Relaxed structures from a DFT study of NH2 adsorbed on Rh(111) precovered with 1.3 acac per nm²

They can include metastable forms and reference structures, such as a clean host or a free molecule. Learned potentials proposed many of the starting structures, and made any amorphous part.

A slab (C10H16NO4Rh100), relaxed in rev-vdW-DF2 with the first 50 atoms held:
131
Lattice="13.4753 0 0 -6.7377 11.67 0 0 0 25" pbc="T T F"
Rh 0 1.556 6
Rh 2.695 1.556 6
Rh 5.39 1.556 6
Rh 8.085 1.556 6
Rh 10.78 1.556 6
Rh -1.347 3.89 6
Rh 1.348 3.89 6
Rh 4.043 3.89 6
Rh 6.738 3.89 6
Rh 9.433 3.89 6
Rh -2.695 6.224 6
Rh 0 6.224 6
Rh 2.695 6.224 6
Rh 5.39 6.224 6
Rh 8.085 6.224 6
Rh -4.043 8.558 6
Rh -1.347 8.558 6
Rh 1.348 8.558 6
Rh 4.043 8.558 6
Rh 6.738 8.558 6
Rh -5.39 10.892 6
Rh -2.695 10.892 6
Rh 0 10.892 6
Rh 2.695 10.892 6
Rh 5.39 10.892 6
Rh 1.348 0.778 8.2
Rh 4.043 0.778 8.2
Rh 6.738 0.778 8.2
Rh 9.433 0.778 8.2
Rh 12.128 0.778 8.2
Rh 0 3.112 8.2
Rh 2.695 3.112 8.2
Rh 5.39 3.112 8.2
Rh 8.085 3.112 8.2
Rh 10.78 3.112 8.2
Rh -1.347 5.446 8.2
Rh 1.348 5.446 8.2
Rh 4.043 5.446 8.2
Rh 6.738 5.446 8.2
Rh 9.433 5.446 8.2
Rh -2.695 7.78 8.2
Rh 0 7.78 8.2
Rh 2.695 7.78 8.2
Rh 5.39 7.78 8.2
Rh 8.085 7.78 8.2
Rh -4.043 10.114 8.2
Rh -1.347 10.114 8.2
Rh 1.348 10.114 8.2
Rh 4.043 10.114 8.2
Rh 6.738 10.114 8.2
Rh 10.777 0.006 10.348
Rh 6.732 2.322 10.344
Rh 5.385 4.658 10.345
Rh 0.013 0.009 10.35
Rh -1.348 2.339 10.353
Rh 1.363 2.336 10.375
Rh 4.038 2.3 10.394
Rh 9.401 2.321 10.396
Rh -2.689 4.671 10.353
Rh 0.025 4.654 10.391
Rh 2.7 4.658 10.358
Rh 8.083 4.671 10.351
Rh -4.046 7.006 10.356
Rh -1.338 7.012 10.39
Rh 1.37 6.984 10.394
Rh 4.043 7.006 10.354
Rh 6.71 6.994 10.403
Rh -2.698 9.337 10.374
Rh -0.009 9.316 10.37
Rh 2.704 9.329 10.376
Rh 5.393 9.337 10.352
Rh 8.069 9.332 10.385
Rh -4.022 11.661 10.42
Rh -1.346 11.656 10.356
Rh 1.345 11.658 10.352
Rh -0.027 1.568 12.514
Rh 5.418 1.619 12.531
Rh 10.767 1.575 12.527
Rh -1.356 3.9 12.526
Rh 4.054 3.884 12.53
Rh 6.772 3.925 12.5
Rh 9.445 3.912 12.53
Rh -2.703 6.212 12.526
Rh 0.005 6.22 12.525
Rh 8.094 6.221 12.53
Rh -4.085 8.542 12.519
Rh 1.374 8.579 12.52
Rh -5.407 10.894 12.527
Rh 0.032 10.875 12.543
Rh 2.718 10.912 12.512
Rh 5.399 10.975 12.5
Rh 2.699 1.555 12.584
Rh 8.075 1.567 12.611
Rh 5.372 6.185 12.552
Rh 2.698 6.298 12.567
Rh -1.339 8.544 12.604
Rh 4.069 8.638 12.607
Rh 6.72 8.579 12.646
Rh 1.358 3.902 12.729
Rh -2.679 10.878 12.693
N 5.367 8.562 14.207
O 6.62 1.245 14.262
O 3.939 5.903 14.266
C 3.731 4.544 14.493
C -0.335 11.561 14.491
O 2.479 1.843 14.612
O -1.611 8.863 14.609
C -1.794 11.272 14.633
C 2.274 4.247 14.664
C 1.746 2.923 14.829
H 5.276 7.712 14.777
H 5.39 9.388 14.812
C -2.332 9.952 14.81
H 4.349 0.423 15.057
H 1.698 5.059 15.127
H -0.091 1.86 15.212
H 5.742 4.182 15.202
H -4.183 8.916 15.209
H 1.659 11.202 15.238
C 4.704 3.959 15.493
C 0.618 10.964 15.504
C 0.487 2.702 15.629
H 4.583 2.871 15.565
C -3.599 9.764 15.607
H 0.493 9.874 15.557
H -4.218 10.671 15.607
H -0.15 3.597 15.655
H 4.516 4.409 16.486
H 0.404 11.399 16.498
H -3.32 9.515 16.646
H 0.774 2.432 16.66

A slab (C10H16NO4Rh100), relaxed in rev-vdW-DF2 with the first 50 atoms held:
131
Lattice="13.4753 0 0 -6.7377 11.67 0 0 0 25" pbc="T T F"
Rh 0 1.556 6
Rh 2.695 1.556 6
Rh 5.39 1.556 6
Rh 8.085 1.556 6
Rh 10.78 1.556 6
Rh -1.347 3.89 6
Rh 1.348 3.89 6
Rh 4.043 3.89 6
Rh 6.738 3.89 6
Rh 9.433 3.89 6
Rh -2.695 6.224 6
Rh 0 6.224 6
Rh 2.695 6.224 6
Rh 5.39 6.224 6
Rh 8.085 6.224 6
Rh -4.043 8.558 6
Rh -1.347 8.558 6
Rh 1.348 8.558 6
Rh 4.043 8.558 6
Rh 6.738 8.558 6
Rh -5.39 10.892 6
Rh -2.695 10.892 6
Rh 0 10.892 6
Rh 2.695 10.892 6
Rh 5.39 10.892 6
Rh 1.348 0.778 8.2
Rh 4.043 0.778 8.2
Rh 6.738 0.778 8.2
Rh 9.433 0.778 8.2
Rh 12.128 0.778 8.2
Rh 0 3.112 8.2
Rh 2.695 3.112 8.2
Rh 5.39 3.112 8.2
Rh 8.085 3.112 8.2
Rh 10.78 3.112 8.2
Rh -1.347 5.446 8.2
Rh 1.348 5.446 8.2
Rh 4.043 5.446 8.2
Rh 6.738 5.446 8.2
Rh 9.433 5.446 8.2
Rh -2.695 7.78 8.2
Rh 0 7.78 8.2
Rh 2.695 7.78 8.2
Rh 5.39 7.78 8.2
Rh 8.085 7.78 8.2
Rh -4.043 10.114 8.2
Rh -1.347 10.114 8.2
Rh 1.348 10.114 8.2
Rh 4.043 10.114 8.2
Rh 6.738 10.114 8.2
Rh 1.341 2.335 10.343
Rh -1.349 6.998 10.346
Rh -4.041 11.665 10.344
Rh 5.361 0.006 10.429
Rh 8.081 0.006 10.356
Rh 10.787 0.01 10.389
Rh 4.05 2.339 10.353
Rh 6.736 2.337 10.358
Rh 9.436 2.341 10.37
Rh 12.109 2.32 10.364
Rh -2.691 4.662 10.357
Rh 0.002 4.665 10.352
Rh 2.71 4.663 10.385
Rh 5.395 4.673 10.361
Rh 8.108 4.667 10.407
Rh 1.324 6.984 10.404
Rh 4.043 7 10.356
Rh 6.751 7.001 10.378
Rh 9.433 6.977 10.395
Rh -2.695 9.335 10.355
Rh -0.002 9.346 10.356
Rh 2.701 9.337 10.355
Rh 5.412 9.318 10.39
Rh 8.088 9.326 10.356
Rh -6.724 11.651 10.387
Rh 8.071 1.542 12.514
Rh -0.002 1.575 12.513
Rh 2.649 1.579 12.483
Rh -1.314 3.877 12.542
Rh 1.36 3.893 12.515
Rh 6.767 3.911 12.487
Rh 2.696 6.219 12.532
Rh 5.361 6.231 12.521
Rh -2.664 6.299 12.534
Rh -4.03 8.569 12.535
Rh -1.313 8.605 12.507
Rh 1.361 8.579 12.533
Rh 4.029 8.561 12.528
Rh -0.004 10.911 12.536
Rh 2.684 10.877 12.526
Rh 5.391 10.884 12.521
Rh 10.784 1.545 12.604
Rh 5.377 1.583 12.63
Rh 4.044 3.887 12.642
Rh -0.01 6.24 12.611
Rh 8.098 6.229 12.583
Rh -2.721 10.909 12.604
Rh -5.396 10.961 12.555
Rh 9.457 3.884 12.693
Rh 6.741 8.561 12.727
N 4.749 2.748 14.22
O -1.459 5.92 14.262
O -4.178 10.592 14.267
C -1.677 4.566 14.49
C -4.369 9.232 14.495
O 10.511 1.868 14.612
C 10.338 4.279 14.632
O 7.872 6.515 14.612
C 7.652 8.919 14.663
H 4.03 2.323 14.814
C 9.797 2.962 14.808
H 5.468 3.17 14.816
C 7.133 7.592 14.826
H 9.746 5.103 15.055
H 7.068 9.729 15.121
H 7.933 1.943 15.194
H 0.315 4.204 15.241
H 5.295 6.525 15.199
H -2.356 8.902 15.21
C -0.727 3.966 15.504
C -3.391 8.656 15.495
C 8.525 2.78 15.602
H -0.853 2.877 15.555
H 7.924 3.701 15.612
C 5.872 7.365 15.623
H -3.492 7.566 15.559
H 5.233 8.257 15.655
H -0.943 4.401 16.498
H -3.591 9.096 16.49
H 8.797 2.517 16.64
H 6.159 7.088 16.653

A slab (C10H16NO4Rh100), relaxed in rev-vdW-DF2 with the first 50 atoms held:
131
Lattice="13.4753 0 0 -6.7377 11.67 0 0 0 25" pbc="T T F"
Rh 0 1.556 6
Rh 2.695 1.556 6
Rh 5.39 1.556 6
Rh 8.085 1.556 6
Rh 10.78 1.556 6
Rh -1.347 3.89 6
Rh 1.348 3.89 6
Rh 4.043 3.89 6
Rh 6.738 3.89 6
Rh 9.433 3.89 6
Rh -2.695 6.224 6
Rh 0 6.224 6
Rh 2.695 6.224 6
Rh 5.39 6.224 6
Rh 8.085 6.224 6
Rh -4.043 8.558 6
Rh -1.347 8.558 6
Rh 1.348 8.558 6
Rh 4.043 8.558 6
Rh 6.738 8.558 6
Rh -5.39 10.892 6
Rh -2.695 10.892 6
Rh 0 10.892 6
Rh 2.695 10.892 6
Rh 5.39 10.892 6
Rh 1.348 0.778 8.2
Rh 4.043 0.778 8.2
Rh 6.738 0.778 8.2
Rh 9.433 0.778 8.2
Rh 12.128 0.778 8.2
Rh 0 3.112 8.2
Rh 2.695 3.112 8.2
Rh 5.39 3.112 8.2
Rh 8.085 3.112 8.2
Rh 10.78 3.112 8.2
Rh -1.347 5.446 8.2
Rh 1.348 5.446 8.2
Rh 4.043 5.446 8.2
Rh 6.738 5.446 8.2
Rh 9.433 5.446 8.2
Rh -2.695 7.78 8.2
Rh 0 7.78 8.2
Rh 2.695 7.78 8.2
Rh 5.39 7.78 8.2
Rh 8.085 7.78 8.2
Rh -4.043 10.114 8.2
Rh -1.347 10.114 8.2
Rh 1.348 10.114 8.2
Rh 4.043 10.114 8.2
Rh 6.738 10.114 8.2
Rh 10.789 0.002 10.35
Rh 9.426 2.329 10.348
Rh -2.693 4.673 10.344
Rh -0.007 9.332 10.348
Rh 2.695 -0.001 10.36
Rh 5.383 0.001 10.358
Rh 8.078 0.006 10.353
Rh 1.363 2.347 10.426
Rh 4.04 2.334 10.35
Rh 6.705 2.335 10.432
Rh -1.331 2.35 10.391
Rh 0.01 4.67 10.357
Rh 2.686 4.668 10.378
Rh 5.391 4.664 10.357
Rh 8.079 4.669 10.355
Rh -1.352 7.002 10.353
Rh 1.362 6.993 10.363
Rh 4.029 6.995 10.374
Rh 6.752 7.004 10.358
Rh -5.381 9.337 10.377
Rh -2.721 9.317 10.375
Rh 2.693 9.338 10.35
Rh 5.396 9.336 10.353
Rh -6.71 11.668 10.393
Rh -4.032 6.994 10.459
Rh 8.08 1.535 12.53
Rh 10.767 1.526 12.525
Rh -0.008 1.555 12.529
Rh -1.401 3.848 12.548
Rh 9.436 3.833 12.485
Rh 4.057 3.924 12.505
Rh -0.001 6.265 12.54
Rh 5.356 6.264 12.483
Rh -1.331 8.583 12.508
Rh 1.341 8.586 12.515
Rh 4.037 8.591 12.517
Rh 6.704 8.562 12.515
Rh -2.674 10.874 12.544
Rh 0.022 10.887 12.514
Rh 2.699 10.9 12.529
Rh 5.379 10.892 12.527
Rh 2.702 1.618 12.55
Rh 5.377 1.573 12.612
Rh 6.751 3.903 12.638
Rh -2.678 6.188 12.599
Rh 8.065 6.192 12.621
Rh 2.686 6.263 12.593
Rh -4.036 8.536 12.606
Rh 1.332 3.921 12.717
Rh -5.383 10.892 12.719
N 7.374 5.079 14.222
O 3.923 1.224 14.266
O -1.69 5.106 14.256
C -0.421 5.628 14.488
C -3.023 11.54 14.497
O 2.547 5.94 14.616
O -4.277 8.843 14.622
C 0.586 4.534 14.662
C -4.482 11.245 14.653
H 8.102 4.675 14.82
H 6.651 5.501 14.812
C -5.009 9.921 14.831
C 1.986 4.775 14.86
H 1.676 0.387 15.114
H 0.183 3.626 15.13
H -1.181 7.512 15.214
H 6.622 8.868 15.214
H -1.023 11.177 15.234
H 3.821 3.709 15.26
C -0.422 6.764 15.489
H 0.565 7.243 15.535
C -2.065 10.952 15.51
C 7.205 9.708 15.63
H -2.197 9.865 15.58
C 2.812 3.827 15.688
H 6.572 10.604 15.653
H 2.351 2.835 15.775
H -0.676 6.364 16.489
H -2.267 11.402 16.501
H 2.925 4.268 16.694
H 7.491 9.436 16.661

A slab (C10H16NO4Rh100), relaxed in rev-vdW-DF2 with the first 50 atoms held:
131
Lattice="13.4753 0 0 -6.7377 11.67 0 0 0 25" pbc="T T F"
Rh 0 1.556 6
Rh 2.695 1.556 6
Rh 5.39 1.556 6
Rh 8.085 1.556 6
Rh 10.78 1.556 6
Rh -1.347 3.89 6
Rh 1.348 3.89 6
Rh 4.043 3.89 6
Rh 6.738 3.89 6
Rh 9.433 3.89 6
Rh -2.695 6.224 6
Rh 0 6.224 6
Rh 2.695 6.224 6
Rh 5.39 6.224 6
Rh 8.085 6.224 6
Rh -4.043 8.558 6
Rh -1.347 8.558 6
Rh 1.348 8.558 6
Rh 4.043 8.558 6
Rh 6.738 8.558 6
Rh -5.39 10.892 6
Rh -2.695 10.892 6
Rh 0 10.892 6
Rh 2.695 10.892 6
Rh 5.39 10.892 6
Rh 1.348 0.778 8.2
Rh 4.043 0.778 8.2
Rh 6.738 0.778 8.2
Rh 9.433 0.778 8.2
Rh 12.128 0.778 8.2
Rh 0 3.112 8.2
Rh 2.695 3.112 8.2
Rh 5.39 3.112 8.2
Rh 8.085 3.112 8.2
Rh 10.78 3.112 8.2
Rh -1.347 5.446 8.2
Rh 1.348 5.446 8.2
Rh 4.043 5.446 8.2
Rh 6.738 5.446 8.2
Rh 9.433 5.446 8.2
Rh -2.695 7.78 8.2
Rh 0 7.78 8.2
Rh 2.695 7.78 8.2
Rh 5.39 7.78 8.2
Rh 8.085 7.78 8.2
Rh -4.043 10.114 8.2
Rh -1.347 10.114 8.2
Rh 1.348 10.114 8.2
Rh 4.043 10.114 8.2
Rh 6.738 10.114 8.2
Rh 8.084 4.663 10.342
Rh 6.724 6.997 10.348
Rh 0.006 9.329 10.342
Rh 0.006 0.001 10.359
Rh 2.695 0.034 10.401
Rh 10.784 0.01 10.373
Rh 1.338 2.341 10.354
Rh 4.041 2.338 10.351
Rh 6.743 2.328 10.352
Rh 9.439 2.333 10.357
Rh 12.106 2.334 10.396
Rh 5.395 4.644 10.433
Rh -0.013 4.682 10.37
Rh 2.694 4.667 10.362
Rh 10.763 4.672 10.414
Rh -4.037 7.005 10.355
Rh -1.339 6.99 10.389
Rh 1.356 6.994 10.37
Rh 4.018 6.989 10.386
Rh -5.371 9.336 10.388
Rh -2.7 9.336 10.357
Rh 2.706 9.349 10.379
Rh 5.394 9.337 10.353
Rh -1.34 11.667 10.35
Rh 1.373 11.662 10.363
Rh -0.006 1.538 12.522
Rh 5.399 1.516 12.503
Rh 8.069 1.538 12.538
Rh -1.359 3.895 12.526
Rh 9.424 3.954 12.549
Rh 5.388 6.242 12.527
Rh 8.027 6.245 12.488
Rh -1.309 8.605 12.486
Rh 1.35 8.575 12.503
Rh 4.063 8.555 12.525
Rh 6.732 8.565 12.527
Rh -5.371 10.887 12.536
Rh -2.684 10.895 12.529
Rh -0.007 10.889 12.512
Rh 5.421 10.877 12.513
Rh 2.701 1.573 12.612
Rh 4.105 3.847 12.553
Rh 1.314 3.876 12.55
Rh 6.768 3.889 12.605
Rh 0.002 6.224 12.596
Rh -2.715 6.25 12.611
Rh -4.04 8.552 12.645
Rh 2.694 10.885 12.591
Rh 10.776 1.553 12.721
Rh 2.694 6.218 12.702
N -3.312 7.408 14.208
O 3.153 3.013 14.27
O 8.214 3.569 14.265
C 8.412 2.211 14.492
C 2.087 3.874 14.498
O 0.373 6.313 14.616
O 2.903 11.167 14.614
C 9.866 1.9 14.661
C 2.557 5.287 14.651
C 10.374 0.57 14.842
C 1.673 6.405 14.825
H -4.028 6.994 14.814
H -2.565 7.803 14.79
H 10.449 2.708 15.126
H 3.553 5.383 15.105
H 6.403 1.887 15.221
H 1.694 8.539 15.183
H 5.478 11.184 15.236
H 0.815 2.31 15.254
H 7.539 0.534 15.539
C 7.438 1.627 15.492
C 1.1 3.341 15.514
H 0.204 3.974 15.553
C 2.127 7.616 15.603
H 3.221 7.711 15.62
C 11.618 0.339 15.661
H 12.241 1.239 15.731
H 7.651 2.05 16.492
H 1.577 3.329 16.512
H 1.757 7.519 16.64
H 11.308 0.035 16.676

A slab (C10H14O4Rh100), relaxed in rev-vdW-DF2 with the first 50 atoms held:
128
Lattice="13.4753 0 0 -6.7377 11.67 0 0 0 25" pbc="T T F"
Rh 0 1.556 6
Rh 2.695 1.556 6
Rh 5.39 1.556 6
Rh 8.085 1.556 6
Rh 10.78 1.556 6
Rh -1.347 3.89 6
Rh 1.348 3.89 6
Rh 4.043 3.89 6
Rh 6.738 3.89 6
Rh 9.433 3.89 6
Rh -2.695 6.224 6
Rh 0 6.224 6
Rh 2.695 6.224 6
Rh 5.39 6.224 6
Rh 8.085 6.224 6
Rh -4.043 8.558 6
Rh -1.347 8.558 6
Rh 1.348 8.558 6
Rh 4.043 8.558 6
Rh 6.738 8.558 6
Rh -5.39 10.892 6
Rh -2.695 10.892 6
Rh 0 10.892 6
Rh 2.695 10.892 6
Rh 5.39 10.892 6
Rh 1.348 0.778 8.2
Rh 4.043 0.778 8.2
Rh 6.738 0.778 8.2
Rh 9.433 0.778 8.2
Rh 12.128 0.778 8.2
Rh 0 3.112 8.2
Rh 2.695 3.112 8.2
Rh 5.39 3.112 8.2
Rh 8.085 3.112 8.2
Rh 10.78 3.112 8.2
Rh -1.347 5.446 8.2
Rh 1.348 5.446 8.2
Rh 4.043 5.446 8.2
Rh 6.738 5.446 8.2
Rh 9.433 5.446 8.2
Rh -2.695 7.78 8.2
Rh 0 7.78 8.2
Rh 2.695 7.78 8.2
Rh 5.39 7.78 8.2
Rh 8.085 7.78 8.2
Rh -4.043 10.114 8.2
Rh -1.347 10.114 8.2
Rh 1.348 10.114 8.2
Rh 4.043 10.114 8.2
Rh 6.738 10.114 8.2
Rh 6.732 2.328 10.348
Rh 4.043 6.998 10.349
Rh 0.011 0.008 10.357
Rh 2.718 0 10.421
Rh 10.778 0.006 10.354
Rh -1.349 2.336 10.356
Rh 1.361 2.335 10.378
Rh 4.039 2.307 10.397
Rh 9.402 2.321 10.399
Rh -2.688 4.67 10.355
Rh 0.023 4.652 10.391
Rh 2.698 4.658 10.357
Rh 5.385 4.661 10.355
Rh 8.083 4.67 10.353
Rh -4.043 7.005 10.355
Rh -1.339 7.012 10.39
Rh 1.363 6.985 10.389
Rh 6.709 6.989 10.398
Rh -5.386 9.341 10.352
Rh -2.691 9.342 10.371
Rh -0.018 9.321 10.367
Rh 2.69 9.335 10.351
Rh 5.392 9.34 10.35
Rh -1.346 11.662 10.358
Rh 1.343 11.664 10.353
Rh -0.034 1.55 12.518
Rh 5.417 1.627 12.535
Rh 10.772 1.562 12.529
Rh -1.357 3.894 12.528
Rh 4.056 3.901 12.534
Rh 6.771 3.937 12.507
Rh 9.446 3.911 12.53
Rh -2.706 6.211 12.527
Rh 0.005 6.218 12.523
Rh 8.084 6.232 12.53
Rh -4.071 8.545 12.514
Rh 1.358 8.579 12.515
Rh 4.054 8.615 12.513
Rh 6.737 8.579 12.525
Rh -5.411 10.882 12.527
Rh 0.032 10.877 12.543
Rh 2.72 10.9 12.515
Rh 5.397 10.906 12.527
Rh 2.702 1.558 12.584
Rh 8.075 1.569 12.611
Rh 2.699 6.306 12.557
Rh 5.374 6.25 12.606
Rh -1.34 8.546 12.602
Rh 1.353 3.898 12.724
Rh -2.679 10.88 12.691
O 6.616 1.247 14.261
O 3.91 5.924 14.258
C 3.718 4.568 14.495
C -0.337 11.563 14.492
O 2.497 1.853 14.609
O -1.606 8.864 14.606
C -1.797 11.271 14.633
C 2.264 4.253 14.661
C 1.751 2.924 14.827
C -2.33 9.95 14.81
H 4.344 0.42 15.057
H 1.679 5.061 15.122
H -0.072 1.834 15.209
H 5.733 4.236 15.205
H -4.18 8.907 15.203
H 1.657 11.204 15.241
C 4.698 3.997 15.495
C 0.615 10.966 15.504
C 0.493 2.687 15.623
H 4.591 2.907 15.569
H -0.156 3.572 15.649
C -3.599 9.756 15.601
H 0.491 9.877 15.557
H -4.222 10.66 15.603
H 4.504 4.448 16.485
H 0.401 11.4 16.498
H -3.323 9.505 16.641
H 0.783 2.421 16.655
